Relaxed structures: Fm-3m SrS(100) on I4/mmm Cs2HgO2(001)

1 cell of SrS(100) on 1 of Cs2HgO2(001), with [01-1] along [010]; the film is strained by +2.3% and +2.3% in the plane and −0.6% along its normal. The learned potential PET-MAD placed the film on the substrate, for up to three pairs of terminations. DFT then relaxed up to 6 Å on each side of the interface, with the rest of the substrate held and the rest of the film rigid, and the same atoms of each slab alone.

The interface (6 Cs, 3 Hg, 6 O, 6 S and 6 Sr atoms), relaxed in r2SCAN+rVV10:
27
Lattice="4.3577 0 0 0 4.3577 0 0 0 50.4" pbc="T T F"
Cs 2.184 2.185 6.803
O 0.009 0.009 7.361
Hg 0.004 0.004 9.326
O 0 0 11.294
Cs 2.179 2.179 11.708
Cs 0 0 14.204
O 2.179 2.179 14.617
Hg 2.179 2.179 16.6
O 2.179 2.179 18.584
Cs 0 0 18.997
Cs 2.179 2.179 21.493
O 0 4.357 21.937
Hg 0.002 4.346 23.905
Cs 2.181 2.163 25.642
O 0.003 4.338 25.885
Sr 0.002 4.333 28.563
S 2.181 2.153 28.726
S 0.001 4.33 31.609
Sr 2.18 2.151 31.651
S 2.18 2.15 34.621
Sr 0.001 4.329 34.621
Sr 2.18 2.15 37.616
S 0.001 4.329 37.616
S 2.181 2.153 40.604
Sr 0.007 4.333 40.617
Sr 2.183 2.152 43.533
S 0.003 4.331 43.581

The strained slab of Fm-3m SrS(100) alone (6 S and 6 Sr atoms), relaxed in r2SCAN+rVV10:
12
Lattice="4.3577 0 0 0 4.3577 0 0 0 28" pbc="T T F"
S 2.184 2.146 6.534
Sr 0 4.324 6.584
Sr 2.178 2.146 9.501
S 0 4.324 9.518
S 2.179 2.144 12.506
Sr 0 4.323 12.506
Sr 2.179 2.144 15.501
S 0 4.323 15.501
S 2.18 2.147 18.489
Sr 0.006 4.327 18.502
Sr 2.181 2.145 21.418
S 0.002 4.325 21.466
